Relaxed structures from a DFT study of P on W's site at the 1/2⟨111⟩ 71° mixed dislocation in W (Im-3m)

They can include metastable forms and reference structures, such as a clean host or a free molecule. Learned potentials proposed many of the starting structures, and made any amorphous part.

The defect in the dipole's cell (PW608), relaxed in PBEsol with the first 411 atoms held:
609
Lattice="37.532 0 -0.4553 1.2473 31.2353 0.4388 0 0 8.1959" pbc="T T T"
W 36.922 8.81 -0.157
W 25.342 1.913 -0.13
W 33.29 2.059 -0.055
W 29.279 4.149 -0.1
W 21.42 4.219 -0.142
W 37.208 4.397 -0.07
W 25.363 6.362 -0.116
W 33.159 6.452 -0.11
W 17.566 6.561 -0.118
W 29.231 8.595 -0.12
W 21.526 8.669 -0.101
W 17.797 11.057 -0.054
W 37.399 0.061 0.01
W 13.908 8.953 -0.039
W 6.756 9.249 0.12
W 10.371 11.446 0.058
W 6.653 13.708 0.131
W 2.994 11.273 0.212
W 22.564 31.059 0.244
W 3.523 6.744 0.343
W 30.574 30.956 0.372
W 3.838 2.419 0.469
W 34.691 28.949 0.456
W 7.911 0.322 0.568
W 7.907 4.784 0.565
W 15.943 0.062 0.672
W 20.04 2.066 0.737
W 11.978 2.424 0.666
W 35.546 11.012 0.735
W 27.98 1.911 0.811
W 24.043 4.155 0.781
W 31.907 4.207 0.823
W 16.131 4.413 0.751
W 27.957 6.356 0.797
W 20.171 6.474 0.792
W 35.771 6.537 0.798
W 12.288 6.76 0.789
W 24.091 8.611 0.802
W 31.803 8.641 0.783
W 16.423 8.842 0.838
W 20.313 10.959 0.836
W 35.968 2.169 0.872
W 12.826 11.303 0.92
W 16.62 13.393 0.892
W 16.709 17.959 0.935
W 9.076 9.259 1.008
W 9.16 13.718 0.997
W 12.926 15.843 0.955
W 9.161 18.182 1.005
W 5.337 20.39 1.029
W 12.977 20.359 0.983
W 1.452 22.523 1.033
W 16.852 22.491 0.982
W 9.16 22.655 1.008
W 13.052 24.835 1.013
W 5.264 24.85 1.003
W 1.271 26.945 0.972
W 17.036 26.93 1.043
W 9.16 27.111 1.008
W 5.193 29.272 0.968
W 13.122 29.267 1.047
W 5.451 11.428 1.072
W 1.678 13.475 1.123
W 5.385 15.907 1.051
W 1.591 18.018 1.079
W 21.138 28.942 1.104
W 1.912 8.925 1.174
W 25.244 30.956 1.188
W 2.36 4.516 1.311
W 6.277 6.861 1.318
W 33.258 31.059 1.315
W 2.561 0.18 1.399
W 6.558 2.53 1.437
W 37.383 29.07 1.386
W 10.575 0.283 1.526
W 14.682 2.297 1.61
W 10.719 4.663 1.593
W 22.698 1.971 1.667
W 30.627 1.967 1.747
W 26.66 4.128 1.707
W 18.784 4.309 1.671
W 34.549 4.293 1.742
W 22.768 6.404 1.702
W 30.556 6.389 1.712
W 14.949 6.658 1.708
W 26.66 8.584 1.707
W 18.968 8.748 1.732
W 34.368 8.715 1.682
W 11.452 9.096 1.848
W 15.3 11.17 1.795
W 15.421 15.735 1.838
W 7.911 11.514 1.931
W 11.654 13.638 1.864
W 7.902 15.95 1.929
W 11.69 18.141 1.892
W 15.507 20.279 1.878
W 7.886 20.421 1.924
W 4.017 22.598 1.932
W 11.729 22.629 1.912
W 15.649 24.765 1.923
W 7.863 24.883 1.917
W 3.912 27.032 1.891
W 11.777 27.084 1.933
W 7.839 29.327 1.903
W 4.376 9.074 2.019
W 4.16 13.613 1.998
W 4.102 18.114 1.963
W 15.78 29.173 1.978
W 19.877 31.177 2.043
W 0.517 11.131 2.072
W 27.909 30.916 2.146
W 0.861 6.637 2.158
W 35.952 31.177 2.249
W 5.245 0.282 2.342
W 1.129 2.289 2.257
W 5.096 4.655 2.27
W 9.261 2.533 2.429
W 13.256 0.18 2.469
W 17.369 2.176 2.541
W 9.531 6.867 2.54
W 25.342 1.913 2.602
W 29.279 4.149 2.632
W 21.42 4.219 2.59
W 13.451 4.529 2.555
W 25.363 6.362 2.616
W 33.159 6.452 2.622
W 17.566 6.561 2.614
W 29.231 8.595 2.612
W 21.526 8.669 2.631
W 36.922 8.81 2.575
W 37.399 0.061 2.742
W 33.29 2.059 2.677
W 37.208 4.397 2.662
W 13.908 8.953 2.693
W 17.797 11.057 2.678
W 14.137 13.515 2.74
W 10.371 11.446 2.79
W 10.42 15.925 2.807
W 14.206 18.062 2.78
W 6.628 18.173 2.849
W 10.435 20.409 2.82
W 6.588 22.644 2.835
W 14.294 22.57 2.815
W 2.66 24.786 2.824
W 10.456 24.877 2.831
W 6.541 27.09 2.815
W 2.529 29.18 2.769
W 10.478 29.326 2.844
W 6.756 9.249 2.852
W 2.994 11.273 2.944
W 6.653 13.708 2.863
W 2.88 15.809 2.904
W 2.798 20.323 2.869
W 14.401 27.02 2.856
W 18.451 29.062 2.905
W 22.564 31.059 2.976
W 3.523 6.744 3.075
W 30.574 30.956 3.104
W 3.838 2.419 3.201
W 34.69 28.949 3.188
W 7.911 0.322 3.3
W 7.907 4.784 3.297
W 15.943 0.062 3.404
W 11.978 2.424 3.398
W 27.98 1.911 3.543
W 20.04 2.066 3.469
W 24.043 4.155 3.513
W 16.131 4.413 3.483
W 27.957 6.356 3.529
W 20.171 6.474 3.524
W 35.771 6.537 3.53
W 12.288 6.76 3.521
W 24.091 8.611 3.534
W 31.803 8.641 3.515
W 35.546 11.012 3.467
W 35.968 2.169 3.604
W 31.907 4.207 3.555
W 16.423 8.842 3.57
W 20.313 10.959 3.568
W 16.62 13.393 3.624
W 9.076 9.259 3.741
W 12.826 11.303 3.652
W 9.16 13.718 3.729
W 12.926 15.843 3.687
W 16.709 17.959 3.667
W 9.161 18.182 3.737
W 12.977 20.359 3.715
W 16.852 22.491 3.714
W 9.16 22.655 3.74
W 13.052 24.835 3.745
W 5.264 24.85 3.735
W 1.271 26.945 3.704
W 9.16 27.111 3.74
W 5.193 29.272 3.7
W 5.451 11.428 3.804
W 5.385 15.907 3.783
W 1.591 18.018 3.811
W 5.337 20.39 3.761
W 1.452 22.523 3.765
W 17.036 26.93 3.775
W 21.138 28.942 3.835
W 13.122 29.267 3.779
W 1.912 8.925 3.906
W 1.678 13.475 3.855
W 25.244 30.956 3.92
W 2.36 4.516 4.043
W 6.277 6.861 4.05
W 33.258 31.059 4.047
W 2.561 0.18 4.131
W 37.383 29.07 4.118
W 6.558 2.53 4.169
W 10.576 0.283 4.258
W 14.682 2.297 4.342
W 10.719 4.663 4.325
W 22.698 1.971 4.399
W 26.66 4.128 4.439
W 18.784 4.309 4.403
W 22.768 6.404 4.434
W 30.556 6.389 4.444
W 14.949 6.658 4.44
W 26.66 8.584 4.439
W 34.368 8.715 4.414
W 30.627 1.967 4.479
W 34.549 4.293 4.474
W 18.968 8.748 4.464
W 15.3 11.17 4.526
W 11.452 9.096 4.58
W 11.655 13.638 4.596
W 15.421 15.735 4.57
W 11.69 18.141 4.624
W 15.507 20.279 4.61
W 11.729 22.629 4.644
W 7.863 24.883 4.649
W 3.912 27.032 4.623
W 7.839 29.327 4.635
W 7.911 11.514 4.663
W 4.16 13.613 4.73
W 7.902 15.95 4.661
W 4.102 18.114 4.695
W 7.886 20.421 4.656
W 4.017 22.598 4.664
W 15.649 24.765 4.655
W 11.777 27.084 4.665
W 15.78 29.173 4.71
W 4.376 9.074 4.751
W 0.517 11.131 4.804
W 19.877 31.177 4.775
W 0.861 6.637 4.89
W 27.908 30.916 4.878
W 1.129 2.289 4.989
W 5.096 4.655 5.002
W 35.952 31.177 4.981
W 5.245 0.282 5.074
W 13.256 0.18 5.201
W 9.261 2.533 5.161
W 25.342 1.913 5.334
W 17.369 2.176 5.273
W 21.42 4.219 5.322
W 13.451 4.529 5.287
W 25.363 6.362 5.348
W 17.566 6.561 5.346
W 9.53 6.866 5.272
W 29.231 8.595 5.344
W 36.922 8.81 5.307
W 33.29 2.059 5.409
W 29.279 4.149 5.364
W 37.207 4.397 5.394
W 33.159 6.452 5.354
W 21.526 8.669 5.363
W 13.908 8.953 5.425
W 17.797 11.057 5.41
W 37.399 0.061 5.474
W 10.371 11.446 5.522
W 14.137 13.515 5.472
W 10.42 15.925 5.539
W 14.206 18.062 5.511
W 14.294 22.57 5.547
W 6.541 27.09 5.547
W 2.529 29.18 5.501
W 6.756 9.249 5.584
W 6.653 13.708 5.595
W 2.88 15.809 5.636
W 6.628 18.173 5.581
W 2.798 20.323 5.601
W 10.435 20.409 5.552
W 6.588 22.644 5.567
W 2.66 24.786 5.556
W 10.456 24.877 5.563
W 14.401 27.02 5.588
W 18.451 29.062 5.637
W 10.478 29.326 5.576
W 2.994 11.273 5.676
W 22.564 31.059 5.708
W 3.523 6.744 5.807
W 30.574 30.956 5.836
W 3.838 2.419 5.933
W 34.69 28.949 5.92
W 7.911 0.322 6.032
W 7.907 4.784 6.029
W 15.943 0.062 6.136
W 11.978 2.424 6.13
W 20.04 2.066 6.201
W 24.043 4.155 6.245
W 16.131 4.413 6.215
W 31.803 8.641 6.246
W 35.546 11.012 6.199
W 27.98 1.911 6.275
W 35.968 2.169 6.336
W 31.907 4.207 6.287
W 27.957 6.356 6.261
W 20.171 6.474 6.256
W 35.771 6.537 6.262
W 12.288 6.76 6.253
W 24.091 8.611 6.266
W 16.423 8.842 6.302
W 20.313 10.959 6.3
W 12.826 11.303 6.384
W 16.62 13.393 6.356
W 12.926 15.843 6.419
W 16.709 17.959 6.399
W 12.977 20.359 6.447
W 16.852 22.491 6.446
W 1.271 26.945 6.436
W 5.193 29.272 6.432
W 9.076 9.26 6.472
W 5.451 11.428 6.536
W 9.16 13.718 6.46
W 5.385 15.907 6.515
W 1.591 18.018 6.543
W 9.161 18.182 6.469
W 5.337 20.39 6.493
W 1.452 22.523 6.497
W 9.16 22.655 6.472
W 13.052 24.835 6.477
W 5.264 24.85 6.467
W 17.036 26.93 6.507
W 9.16 27.111 6.472
W 13.122 29.267 6.511
W 1.912 8.925 6.638
W 1.678 13.475 6.587
W 21.138 28.942 6.567
W 25.244 30.956 6.652
W 2.36 4.516 6.775
W 6.277 6.861 6.782
W 33.258 31.059 6.779
W 2.561 0.18 6.863
W 6.558 2.53 6.901
W 37.383 29.07 6.85
W 10.575 0.283 6.99
W 22.698 1.971 7.132
W 14.682 2.297 7.074
W 18.784 4.309 7.135
W 10.719 4.663 7.057
W 34.368 8.715 7.146
W 30.627 1.967 7.211
W 26.66 4.128 7.171
W 34.549 4.293 7.206
W 22.768 6.404 7.166
W 30.556 6.389 7.176
W 14.949 6.658 7.172
W 26.66 8.584 7.171
W 18.968 8.748 7.196
W 11.452 9.096 7.312
W 15.3 11.17 7.259
W 11.654 13.638 7.328
W 15.421 15.735 7.302
W 15.507 20.279 7.342
W 7.911 11.514 7.395
W 7.902 15.95 7.393
W 4.102 18.114 7.427
W 11.69 18.141 7.356
W 7.886 20.421 7.388
W 4.017 22.598 7.396
W 11.729 22.629 7.376
W 15.649 24.765 7.387
W 7.863 24.883 7.381
W 3.912 27.032 7.355
W 11.777 27.084 7.397
W 15.78 29.173 7.442
W 7.839 29.327 7.367
W 4.376 9.074 7.483
W 0.517 11.131 7.536
W 4.16 13.613 7.462
W 19.877 31.177 7.507
W 0.861 6.637 7.622
W 27.909 30.916 7.61
W 1.129 2.289 7.721
W 5.096 4.655 7.734
W 35.952 31.177 7.713
W 5.245 0.282 7.806
W 13.256 0.18 7.933
W 9.261 2.532 7.893
W 17.369 2.176 8.005
W 13.451 4.529 8.019
W 9.531 6.866 8.004
W 14.137 13.515 8.204
W 14.206 18.062 8.244
W 2.529 29.18 8.234
W 10.42 15.925 8.271
W 6.628 18.173 8.313
W 2.798 20.323 8.333
W 10.435 20.409 8.284
W 6.588 22.644 8.299
W 14.294 22.57 8.279
W 2.66 24.786 8.288
W 10.456 24.877 8.295
W 14.401 27.02 8.32
W 6.541 27.09 8.279
W 10.478 29.326 8.308
W 2.88 15.809 8.368
W 18.451 29.062 8.369
W 33.022 10.916 -0.155
W 36.724 13.342 -0.214
W 25.385 10.831 -0.106
W 29.19 13.07 -0.135
W 21.615 13.18 -0.065
W 26.288 24.367 0.181
W 22.371 26.708 0.159
W 26.56 28.704 0.285
W 30.72 26.58 0.444
W 35.295 20.108 0.644
W 34.956 24.6 0.557
W 31.716 13.129 0.748
W 35.429 15.556 0.689
W 31.642 17.635 0.716
W 31.423 22.158 0.697
W 27.934 10.82 0.79
W 24.132 13.103 0.824
W 27.918 15.297 0.785
P 27.911 19.726 0.782
W 20.403 15.507 0.876
W 24.184 17.61 0.85
W 20.53 20.071 0.917
W 24.393 22.137 0.864
W 20.874 24.579 1.004
W 25.104 26.572 1.12
W 29.261 28.706 1.277
W 29.543 24.375 1.386
W 33.458 26.721 1.403
W 37.803 20.227 1.524
W 33.895 22.31 1.54
W 37.58 24.7 1.461
W 34.228 13.223 1.634
W 37.919 15.686 1.569
W 34.131 17.767 1.59
W 30.311 19.803 1.626
W 30.483 10.85 1.684
W 22.843 10.88 1.73
W 26.66 13.061 1.709
W 30.434 15.331 1.663
W 26.679 17.536 1.713
W 26.761 21.94 1.693
W 19.113 13.281 1.779
W 22.9 15.401 1.758
W 19.205 17.848 1.821
W 23.005 19.937 1.793
W 19.402 22.396 1.875
W 23.535 24.475 1.922
W 19.69 26.825 1.963
W 23.842 28.814 2.047
W 27.913 26.448 2.149
W 31.98 28.819 2.245
W 36.144 26.84 2.329
W 36.425 22.427 2.416
W 32.295 24.492 2.371
W 36.725 13.342 2.518
W 32.937 15.433 2.54
W 36.623 17.899 2.472
W 32.801 19.966 2.496
W 25.385 10.831 2.626
W 33.022 10.918 2.577
W 29.191 13.067 2.596
W 25.407 15.324 2.637
W 29.166 17.523 2.593
W 29.053 22.008 2.609
W 21.616 13.18 2.667
W 17.912 15.621 2.723
W 21.69 17.726 2.704
W 25.455 19.788 2.667
W 18.027 20.183 2.768
W 21.92 22.286 2.752
W 18.256 24.677 2.831
W 26.294 24.352 2.894
W 22.372 26.709 2.89
W 26.56 28.703 3.017
W 30.721 26.581 3.177
W 34.955 24.6 3.288
W 35.429 15.557 3.421
W 31.657 17.629 3.448
W 35.293 20.108 3.373
W 31.434 22.166 3.429
W 27.934 10.82 3.522
W 31.716 13.128 3.482
W 27.918 15.287 3.518
W 27.907 19.721 3.515
W 24.131 13.1 3.555
W 20.403 15.506 3.608
W 24.17 17.601 3.584
W 24.378 22.145 3.593
W 20.53 20.07 3.651
W 20.875 24.579 3.737
W 25.103 26.573 3.851
W 29.26 28.706 4.01
W 29.552 24.367 4.126
W 33.459 26.721 4.135
W 37.579 24.7 4.192
W 37.919 15.686 4.301
W 34.136 17.769 4.322
W 37.801 20.226 4.255
W 33.9 22.31 4.272
W 30.482 10.849 4.416
W 26.657 13.062 4.44
W 34.229 13.223 4.366
W 30.429 15.34 4.393
W 26.663 17.523 4.441
W 30.359 19.814 4.356
W 26.75 21.973 4.426
W 22.844 10.882 4.463
W 19.112 13.281 4.51
W 22.901 15.399 4.49
W 23.012 19.937 4.526
W 19.203 17.848 4.553
W 19.401 22.395 4.607
W 23.537 24.476 4.654
W 19.69 26.825 4.694
W 23.843 28.812 4.779
W 27.912 26.444 4.881
W 31.98 28.818 4.978
W 36.427 22.427 5.149
W 32.291 24.492 5.105
W 36.143 26.84 5.062
W 36.624 17.899 5.205
W 32.809 19.966 5.234
W 33.021 10.918 5.309
W 29.193 13.07 5.33
W 36.724 13.342 5.251
W 32.933 15.433 5.274
W 29.164 17.532 5.322
W 29.06 21.983 5.336
W 25.385 10.831 5.359
W 21.614 13.179 5.399
W 25.406 15.322 5.374
W 21.69 17.73 5.438
W 25.46 19.797 5.405
W 17.912 15.621 5.455
W 18.029 20.182 5.501
W 21.921 22.283 5.485
W 26.278 24.361 5.638
W 18.256 24.677 5.563
W 22.37 26.708 5.623
W 26.56 28.704 5.748
W 30.721 26.581 5.909
W 34.955 24.601 6.02
W 35.295 20.108 6.107
W 31.717 13.127 6.214
W 27.919 15.287 6.248
W 35.429 15.556 6.153
W 31.657 17.627 6.178
W 27.913 19.722 6.247
W 31.437 22.166 6.162
W 27.934 10.82 6.253
W 24.132 13.102 6.287
W 20.403 15.507 6.339
W 24.17 17.603 6.314
W 24.381 22.145 6.328
W 20.531 20.07 6.384
W 20.875 24.579 6.469
W 25.103 26.573 6.583
W 29.26 28.705 6.741
W 29.536 24.36 6.869
W 37.58 24.701 6.925
W 33.456 26.721 6.868
W 37.919 15.686 7.033
W 37.803 20.227 6.988
W 33.901 22.313 7.004
W 30.483 10.85 7.149
W 34.227 13.223 7.099
W 30.429 15.342 7.129
W 34.136 17.765 7.056
W 30.365 19.807 7.094
W 22.844 10.882 7.195
W 26.659 13.058 7.174
W 19.112 13.281 7.243
W 22.897 15.399 7.223
W 26.661 17.513 7.17
W 26.759 21.997 7.153
W 19.205 17.849 7.286
W 23.02 19.937 7.264
W 19.403 22.396 7.34
W 23.533 24.476 7.388
W 19.689 26.825 7.427
W 23.843 28.814 7.512
W 27.91 26.448 7.613
W 31.981 28.819 7.71
W 32.293 24.491 7.837
W 36.143 26.84 7.793
W 36.623 17.899 7.937
W 36.426 22.427 7.881
W 32.934 15.436 8.006
W 32.816 19.966 7.966
W 25.401 15.313 8.103
W 29.147 17.546 8.051
W 25.509 19.786 8.135
W 29.052 21.954 8.069
W 17.912 15.621 8.187
W 21.695 17.728 8.17
W 18.026 20.183 8.232
W 21.926 22.283 8.217
W 18.256 24.677 8.295
